Relaxed structures from a DFT study of the aqueous cleavage of the Ge-Ge bond of GeH(GeH3)(SiH3)-GeH3 (a cluster model of SiGe) by OH⁻; 3 further explicit waters

They can include metastable forms and fragments. Learned potentials proposed many of the starting structures.

The reactants' complex (3 Ge, 17 H, 4 O and 1 Si atoms, charge -1, singlet), relaxed in B3LYP-D4 in a continuum of water:
25
pbc="F F F"
Si 3.803 -0.939 0.375
Ge 1.467 -0.499 0.124
Ge 0.206 -2.571 0.372
Ge 1.037 0.447 -2.082
O -4.565 1.759 -0.547
O -0.764 2.798 0.182
O -1.688 -0.206 2.526
O -2.3 0.688 0.157
H 4.247 -1.903 -0.667
H 4.1 -1.527 1.709
H 4.605 0.306 0.228
H 1.037 0.506 1.217
H 0.848 -3.669 -0.505
H 0.212 -3.065 1.834
H -1.257 -2.393 -0.081
H 1.728 -0.424 -3.154
H 1.595 1.881 -2.202
H -0.473 0.479 -2.393
H -3.672 1.336 -0.296
H -1.346 1.963 0.157
H 0.115 2.468 0.416
H -0.721 -0.239 2.532
H -4.333 2.597 -0.971
H -1.962 0.085 -0.522
H -1.92 0.121 1.59

The products' complex (3 Ge, 17 H, 4 O and 1 Si atoms, charge -1, singlet), relaxed in B3LYP-D4 in a continuum of water:
25
pbc="F F F"
Si -0.547 -0.509 2.581
Ge -0.839 -1.201 0.295
Ge -2.354 0.263 -0.967
Ge 0.258 3.077 0.463
O 0.738 -1.333 -0.525
O 2.741 -0.462 0.902
O 0.965 0.062 -2.723
O 1.39 -3.704 -1.391
H -1.874 -0.342 3.238
H 0.211 -1.537 3.347
H 0.185 0.778 2.696
H -1.503 -2.614 0.325
H -3.469 0.839 -0.063
H -1.612 1.456 -1.607
H -3.047 -0.514 -2.112
H 0.088 4.072 -0.701
H -1.125 2.706 1.022
H 1.098 3.735 1.574
H 1.957 -0.792 0.348
H 2.578 0.487 1.002
H 0.97 1.815 -0.041
H 0.409 0.844 -2.589
H 0.86 -0.466 -1.865
H 1.111 -2.786 -1.056
H 0.814 -3.874 -2.15

An intermediate (3 Ge, 17 H, 4 O and 1 Si atoms, charge -1, singlet), relaxed in B3LYP-D4 in a continuum of water:
25
pbc="F F F"
Si -1.965 -0.995 -2.087
Ge 0.259 -0.498 -1.339
Ge 1.037 1.753 -1.867
Ge -1.861 -2.979 1.313
O 2.77 -0.175 1.657
O 0.272 -0.553 0.508
O -0.347 1.864 1.579
O 2.282 2.634 1.831
H -2.266 -2.447 -2.027
H -2.099 -0.544 -3.499
H -2.945 -0.25 -1.257
H 1.278 -1.566 -1.804
H 0.005 2.797 -1.398
H 1.216 1.886 -3.393
H 2.386 2.04 -1.181
H -2.029 -3.636 2.763
H -3.43 -2.789 1.065
H -1.773 -4.376 0.539
H 1.898 -0.401 1.259
H 2.551 2.96 0.959
H -0.333 -1.288 0.833
H -0.76 2.364 0.858
H -0.183 0.964 1.194
H 1.317 2.437 1.733
H 2.72 0.799 1.76
